Relaxed structures: P63/mmc NiSb(10-10) on F-43m AlP(100)

6 cells of NiSb(10-10) on 8 of AlP(100), with [1-210] along [01-1]; the film is strained by +1.0% and −1.3% in the plane and +0.3% along its normal. The learned potential PET-MAD placed the film on the substrate, for up to three pairs of terminations. DFT then relaxed up to 6 Å on each side of the interface, with the rest of the substrate held and the rest of the film rigid, and the same atoms of each slab alone.

The interface (56 Al, 48 Ni, 56 P and 48 Sb atoms), relaxed in r2SCAN+rVV10:
208
Lattice="0 7.7267 0 -15.4534 0 0 0 0 46.08" pbc="T T F"
P -9.656 3.85 6.712
P -1.93 3.85 6.712
P -13.52 7.714 6.712
P -5.793 7.714 6.712
Al -12.085 0.002 8.408
Al -4.359 0.002 8.408
Al -11.097 3.862 8.403
Al -8.222 3.865 8.408
Al -3.37 3.862 8.403
Al -0.495 3.865 8.408
Al -14.96 7.725 8.403
Al -7.234 7.725 8.403
P -15.451 1.931 9.676
P -11.594 1.934 9.678
P -7.725 1.931 9.676
P -3.867 1.934 9.678
P -11.588 5.794 9.676
P -7.73 5.797 9.678
P -3.861 5.794 9.676
P -0.004 5.797 9.678
Al -9.657 1.899 11.054
Al -1.93 1.899 11.054
Al -13.521 1.963 11.059
Al -5.795 1.963 11.059
Al -13.52 5.763 11.054
Al -9.658 5.826 11.059
Al -5.793 5.763 11.054
Al -1.932 5.826 11.059
P -9.659 0 12.434
P -1.932 0 12.434
P -13.522 3.864 12.434
P -9.658 3.861 12.395
P -5.795 3.864 12.434
P -1.931 3.861 12.395
P -13.521 7.724 12.395
P -5.794 7.724 12.395
Al -11.59 0 13.776
Al -7.727 0 13.776
Al -3.863 0 13.776
Al 0 0 13.776
Al -11.59 3.863 13.776
Al -7.727 3.863 13.776
Al -3.863 3.863 13.776
Al 0 3.863 13.776
P -11.59 1.932 15.141
P -7.727 1.932 15.141
P -3.863 1.932 15.141
P 0 1.932 15.141
P -11.59 5.795 15.141
P -7.727 5.795 15.141
P -3.863 5.795 15.141
P 0 5.795 15.141
Al -13.522 1.932 16.507
Al -9.658 1.932 16.507
Al -5.795 1.932 16.507
Al -1.932 1.932 16.507
Al -13.522 5.795 16.507
Al -9.658 5.795 16.507
Al -5.795 5.795 16.507
Al -1.932 5.795 16.507
P -13.522 0 17.873
P -9.658 0 17.873
P -5.795 0 17.873
P -1.932 0 17.873
P -13.522 3.863 17.873
P -9.658 3.863 17.873
P -5.795 3.863 17.873
P -1.932 3.863 17.873
Al -11.59 0 19.239
Al -7.727 0 19.239
Al -3.863 0 19.239
Al 0 0 19.239
Al -11.59 3.863 19.239
Al -7.727 3.863 19.239
Al -3.863 3.863 19.239
Al 0 3.863 19.239
P -11.567 1.932 20.578
P -7.733 1.932 20.626
P -3.913 1.932 20.6
P -0.002 1.932 20.606
P -15.437 5.795 20.579
P -11.557 5.795 20.625
P -7.769 5.795 20.603
P -3.857 5.795 20.625
Al -13.482 1.931 21.941
Al -1.977 1.932 21.933
Al -13.517 5.795 21.946
Al -5.842 5.795 21.942
Al -9.674 1.931 21.986
Al -5.816 1.932 22.019
Al -1.881 5.795 21.974
Al -9.649 5.795 22.051
P -1.91 0.021 23.302
P -1.909 3.842 23.303
P -13.481 3.871 23.289
P -13.482 7.719 23.289
P -9.676 0.035 23.432
P -9.676 3.827 23.432
P -5.83 3.899 23.362
P -5.83 7.691 23.362
Al -15.419 0.623 24.486
Al -15.419 3.24 24.486
Al -3.816 4.495 24.493
Al -3.817 7.095 24.492
Al -11.667 0.01 24.806
Al -7.707 0.235 24.772
Al -7.707 3.628 24.773
Al -11.667 3.852 24.806
P -11.891 1.931 26.19
P -11.8 5.794 26.197
P -6.929 1.931 26.265
P -1.675 5.795 26.478
Sb -14.721 0.016 27.018
Sb -14.721 3.845 27.018
Sb -9.19 3.944 27.127
Sb -4.096 3.891 27.074
Sb -9.19 7.644 27.127
Sb -4.095 7.697 27.074
Ni -13.242 5.794 27.91
Ni -13.217 1.931 28.015
Ni -10.607 1.931 28.018
Ni -5.49 1.931 28.036
Ni -10.645 5.794 28.147
Ni -8.023 1.931 28.234
Ni -2.936 1.931 28.237
Ni -5.419 5.794 28.241
Ni -0.333 1.931 28.326
Ni -2.895 5.794 28.306
Ni -0.356 5.794 28.268
Ni -8.018 5.794 28.374
Sb -11.933 0.004 29.282
Sb -11.933 3.857 29.282
Sb -6.717 3.868 29.314
Sb -6.717 7.72 29.314
Sb -1.63 0.035 29.35
Sb -1.63 3.826 29.35
Sb -14.399 1.93 30.412
Sb -9.366 1.931 30.393
Sb -4.23 1.93 30.429
Sb -14.435 5.794 30.386
Sb -9.406 5.794 30.456
Sb -4.18 5.794 30.501
Ni -10.626 0.022 31.557
Ni -5.474 0.003 31.584
Ni -2.901 0.019 31.605
Ni -0.294 0.014 31.562
Ni -10.626 3.839 31.557
Ni -2.901 3.842 31.605
Ni -0.294 3.847 31.562
Ni -13.191 3.875 31.551
Ni -8.07 3.876 31.552
Ni -5.474 3.858 31.584
Ni -13.191 7.713 31.551
Ni -8.07 7.712 31.552
Sb -11.912 1.931 32.714
Sb -6.76 1.931 32.714
Sb -1.609 1.931 32.714
Sb -11.912 5.794 32.714
Sb -6.76 5.794 32.714
Sb -1.609 5.794 32.714
Sb -14.488 3.862 33.828
Sb -9.336 3.862 33.828
Sb -4.185 3.862 33.828
Sb -14.488 7.725 33.828
Sb -9.336 7.725 33.828
Sb -4.185 7.725 33.828
Ni -13.209 1.93 34.959
Ni -10.616 1.93 34.96
Ni -8.057 1.93 34.959
Ni -5.465 1.93 34.96
Ni -2.906 1.93 34.959
Ni -0.314 1.93 34.96
Ni -13.209 5.793 34.959
Ni -10.616 5.793 34.96
Ni -8.057 5.793 34.959
Ni -5.465 5.793 34.96
Ni -2.906 5.793 34.959
Ni -0.314 5.793 34.96
Sb -11.911 3.862 36.043
Sb -6.76 3.862 36.043
Sb -1.609 3.862 36.043
Sb -11.911 7.725 36.043
Sb -6.76 7.725 36.043
Sb -1.609 7.725 36.043
Sb -14.486 1.928 37.302
Sb -9.335 1.928 37.302
Sb -4.184 1.928 37.302
Sb -14.486 5.791 37.302
Sb -9.335 5.791 37.302
Sb -4.184 5.791 37.302
Ni -13.163 3.859 38.238
Ni -10.661 3.861 38.236
Ni -8.012 3.859 38.238
Ni -5.51 3.861 38.236
Ni -2.861 3.859 38.238
Ni -0.359 3.861 38.236
Ni -13.163 7.722 38.238
Ni -10.661 7.724 38.236
Ni -8.012 7.722 38.238
Ni -5.51 7.724 38.236
Ni -2.861 7.722 38.238
Ni -0.359 7.724 38.236
Sb -11.909 1.928 39.419
Sb -6.758 1.928 39.419
Sb -1.607 1.928 39.419
Sb -11.909 5.792 39.419
Sb -6.758 5.792 39.419
Sb -1.607 5.792 39.419

The strained slab of P63/mmc NiSb(10-10) alone (48 Ni and 48 Sb atoms), relaxed in r2SCAN+rVV10:
96
Lattice="0 7.7267 0 -15.4534 0 0 0 0 25.6" pbc="T T F"
Sb -14.497 3.86 6.634
Sb -9.346 3.861 6.634
Sb -4.194 3.861 6.634
Sb -14.496 7.724 6.634
Sb -9.345 7.724 6.634
Sb -4.193 7.724 6.634
Ni -13.246 1.929 7.806
Ni -10.596 1.929 7.806
Ni -8.096 1.929 7.806
Ni -5.444 1.929 7.806
Ni -2.944 1.929 7.806
Ni -0.294 1.928 7.806
Ni -13.246 5.792 7.806
Ni -10.596 5.792 7.806
Ni -8.095 5.792 7.806
Ni -5.445 5.792 7.806
Ni -2.944 5.792 7.806
Ni -0.293 5.792 7.806
Sb -11.921 3.861 8.748
Sb -6.769 3.861 8.748
Sb -1.618 3.861 8.749
Sb -11.921 7.724 8.748
Sb -6.77 7.724 8.748
Sb -1.619 7.724 8.748
Sb -14.496 1.93 10.012
Sb -9.346 1.93 10.012
Sb -4.194 1.93 10.012
Sb -14.496 5.793 10.013
Sb -9.345 5.793 10.012
Sb -4.194 5.793 10.012
Ni -13.203 3.861 11.101
Ni -10.639 3.862 11.1
Ni -8.052 3.861 11.101
Ni -5.488 3.861 11.1
Ni -2.901 3.861 11.101
Ni -0.337 3.861 11.1
Ni -13.203 7.725 11.101
Ni -10.639 7.725 11.1
Ni -8.052 7.725 11.101
Ni -5.488 7.725 11.101
Ni -2.901 7.725 11.101
Ni -0.337 7.725 11.1
Sb -11.921 1.93 12.243
Sb -6.77 1.93 12.243
Sb -1.619 1.93 12.243
Sb -11.921 5.793 12.243
Sb -6.77 5.793 12.243
Sb -1.619 5.793 12.243
Sb -14.497 3.861 13.356
Sb -9.346 3.861 13.356
Sb -4.195 3.861 13.356
Sb -14.497 7.724 13.356
Sb -9.346 7.724 13.356
Sb -4.195 7.724 13.356
Ni -13.218 1.929 14.488
Ni -10.626 1.93 14.489
Ni -8.067 1.929 14.488
Ni -5.475 1.93 14.489
Ni -2.916 1.929 14.488
Ni -0.323 1.93 14.489
Ni -13.218 5.793 14.488
Ni -10.626 5.793 14.489
Ni -8.067 5.793 14.488
Ni -5.475 5.793 14.489
Ni -2.916 5.793 14.488
Ni -0.323 5.793 14.489
Sb -11.921 3.861 15.572
Sb -6.77 3.861 15.572
Sb -1.619 3.861 15.572
Sb -11.921 7.724 15.572
Sb -6.77 7.724 15.572
Sb -1.619 7.724 15.572
Sb -14.496 1.927 16.83
Sb -9.345 1.927 16.83
Sb -4.194 1.927 16.83
Sb -14.496 5.791 16.83
Sb -9.345 5.791 16.83
Sb -4.194 5.791 16.83
Ni -13.173 3.858 17.767
Ni -10.671 3.86 17.764
Ni -8.022 3.858 17.767
Ni -5.52 3.86 17.764
Ni -2.871 3.858 17.767
Ni -0.369 3.86 17.764
Ni -13.173 7.722 17.767
Ni -10.671 7.723 17.764
Ni -8.022 7.722 17.767
Ni -5.52 7.723 17.764
Ni -2.871 7.722 17.767
Ni -0.369 7.723 17.764
Sb -11.919 1.928 18.948
Sb -6.768 1.928 18.948
Sb -1.617 1.928 18.948
Sb -11.919 5.791 18.948
Sb -6.768 5.791 18.948
Sb -1.617 5.791 18.948

The interface (56 Al, 48 Ni, 56 P and 48 Sb atoms), relaxed in r2SCAN+rVV10:
208
Lattice="0 7.7267 0 -15.4534 0 0 0 0 44.8" pbc="T T F"
P -9.658 0.253 6.849
P -1.931 0.253 6.849
P -9.656 3.616 6.848
P -1.929 3.616 6.848
P -13.521 4.116 6.849
P -5.794 4.116 6.849
P -13.519 7.479 6.848
P -5.792 7.479 6.848
Al -13.518 1.935 6.877
Al -5.791 1.935 6.877
Al -9.655 5.798 6.877
Al -1.928 5.798 6.877
Al -7.725 0 8.257
Al 0.001 0 8.257
Al -11.589 3.863 8.257
Al -7.727 3.86 8.259
Al -3.862 3.863 8.257
Al 0 3.86 8.259
Al -11.59 7.724 8.259
Al -3.864 7.724 8.259
P -15.436 1.929 9.649
P -11.607 1.931 9.647
P -7.709 1.929 9.649
P -3.88 1.931 9.647
P -11.572 5.792 9.649
P -7.743 5.794 9.647
P -3.846 5.792 9.649
P -0.017 5.794 9.647
Al -13.519 1.932 11.024
Al -9.658 1.931 10.999
Al -5.792 1.932 11.024
Al -1.932 1.931 10.999
Al -13.522 5.794 10.999
Al -9.655 5.796 11.024
Al -5.795 5.794 10.999
Al -1.929 5.796 11.024
P -13.522 0 12.376
P -9.658 0 12.376
P -5.795 0 12.376
P -1.932 0 12.376
P -13.522 3.863 12.376
P -9.658 3.863 12.376
P -5.795 3.863 12.376
P -1.932 3.863 12.376
Al -11.59 0 13.742
Al -7.727 0 13.742
Al -3.863 0 13.742
Al 0 0 13.742
Al -11.59 3.863 13.742
Al -7.727 3.863 13.742
Al -3.863 3.863 13.742
Al 0 3.863 13.742
P -11.59 1.932 15.108
P -7.727 1.932 15.108
P -3.863 1.932 15.108
P 0 1.932 15.108
P -11.59 5.795 15.108
P -7.727 5.795 15.108
P -3.863 5.795 15.108
P 0 5.795 15.108
Al -13.522 1.932 16.474
Al -9.658 1.932 16.474
Al -5.795 1.932 16.474
Al -1.932 1.932 16.474
Al -13.522 5.795 16.474
Al -9.658 5.795 16.474
Al -5.795 5.795 16.474
Al -1.932 5.795 16.474
P -13.522 0 17.84
P -9.658 0 17.84
P -5.795 0 17.84
P -1.932 0 17.84
P -13.522 3.863 17.84
P -9.658 3.863 17.84
P -5.795 3.863 17.84
P -1.932 3.863 17.84
Al -3.862 0.012 19.216
Al -11.591 0.062 19.18
Al -3.863 3.806 19.208
Al -11.59 3.901 19.205
Al -7.724 3.899 19.202
Al -0.001 3.892 19.204
Al -7.722 7.71 19.207
Al -0.001 7.694 19.206
P -7.682 1.947 20.513
P -0.009 1.932 20.508
P -3.865 5.762 20.519
P -11.598 5.871 20.521
P -11.583 1.974 20.562
P -15.449 5.787 20.639
P -7.731 5.8 20.62
P -3.856 1.906 20.659
Al -13.564 1.924 21.881
Al -9.591 1.916 21.864
Al -5.737 5.785 21.934
Al -2.001 5.761 21.938
Al -9.726 5.995 21.932
Al -1.846 1.917 21.966
Al -5.85 1.981 21.995
Al -13.454 6.001 21.96
P -13.343 3.926 23.2
P -9.783 3.922 23.164
P -9.411 0.119 23.339
P -1.79 3.828 23.331
P -5.755 7.697 23.322
P -2.016 7.659 23.322
P -13.746 0.138 23.369
P -5.781 3.895 23.361
Al -11.566 0.565 23.983
Al -7.894 4.381 24.38
Al -15.192 4.338 24.484
Al -3.895 0.333 24.716
Sb -11.542 3.195 24.955
Sb -6.706 6.672 25.624
Sb -1.197 6.669 25.65
Sb -6.41 2.685 25.839
Sb -1.578 2.755 25.793
Sb -11.674 6.546 25.956
Ni -5.19 0.76 26.839
Ni -2.711 0.771 26.824
Ni -12.971 4.618 26.834
Ni -7.805 4.618 26.816
Ni -0.087 4.623 26.814
Ni -12.959 0.748 26.942
Ni -10.403 0.759 26.929
Ni -0.131 0.81 26.926
Ni -10.405 4.603 26.855
Ni -5.268 4.733 26.903
Ni -2.637 4.751 26.927
Ni -7.78 0.773 26.952
Sb -14.197 2.702 27.896
Sb -9.135 2.697 27.893
Sb -14.263 6.574 27.924
Sb -9.109 6.554 27.913
Sb -3.957 2.792 27.96
Sb -3.957 6.596 27.99
Sb -11.674 0.837 29.094
Sb -6.497 0.83 29.115
Sb -1.404 0.84 29.099
Sb -11.685 4.662 29.082
Sb -6.554 4.704 29.085
Sb -1.341 4.708 29.092
Ni -12.968 2.75 30.233
Ni -10.381 2.755 30.229
Ni -7.832 2.773 30.192
Ni -5.249 2.778 30.226
Ni -2.648 2.784 30.229
Ni -0.067 2.774 30.185
Ni -12.969 6.615 30.192
Ni -10.383 6.616 30.194
Ni -7.817 6.638 30.231
Ni -5.245 6.618 30.237
Ni -2.655 6.626 30.235
Ni -0.089 6.648 30.232
Sb -14.252 0.835 31.36
Sb -9.101 0.835 31.36
Sb -3.95 0.835 31.36
Sb -14.252 4.699 31.36
Sb -9.101 4.699 31.36
Sb -3.95 4.699 31.36
Sb -11.677 2.767 32.474
Sb -6.526 2.767 32.474
Sb -1.375 2.767 32.474
Sb -11.677 6.63 32.474
Sb -6.526 6.63 32.474
Sb -1.375 6.63 32.474
Ni -12.956 0.835 33.606
Ni -10.398 0.835 33.605
Ni -7.805 0.835 33.606
Ni -5.247 0.835 33.605
Ni -2.654 0.835 33.606
Ni -0.096 0.835 33.605
Ni -12.956 4.698 33.606
Ni -10.398 4.698 33.605
Ni -7.805 4.698 33.606
Ni -5.247 4.698 33.605
Ni -2.654 4.698 33.606
Ni -0.096 4.698 33.605
Sb -14.252 2.766 34.689
Sb -9.101 2.766 34.689
Sb -3.949 2.766 34.689
Sb -14.252 6.63 34.689
Sb -9.101 6.63 34.689
Sb -3.949 6.63 34.689
Sb -11.676 0.833 35.948
Sb -6.525 0.833 35.948
Sb -1.373 0.833 35.948
Sb -11.676 4.696 35.948
Sb -6.525 4.696 35.948
Sb -1.373 4.696 35.948
Ni -13.001 2.765 36.882
Ni -10.352 2.764 36.884
Ni -7.85 2.765 36.882
Ni -5.201 2.764 36.884
Ni -2.699 2.765 36.882
Ni -0.05 2.764 36.884
Ni -13.001 6.629 36.882
Ni -10.352 6.627 36.884
Ni -7.85 6.629 36.882
Ni -5.201 6.627 36.884
Ni -2.699 6.629 36.882
Ni -0.05 6.627 36.884
Sb -14.25 0.833 38.065
Sb -9.099 0.833 38.065
Sb -3.948 0.833 38.065
Sb -14.25 4.696 38.065
Sb -9.099 4.696 38.065
Sb -3.948 4.696 38.065
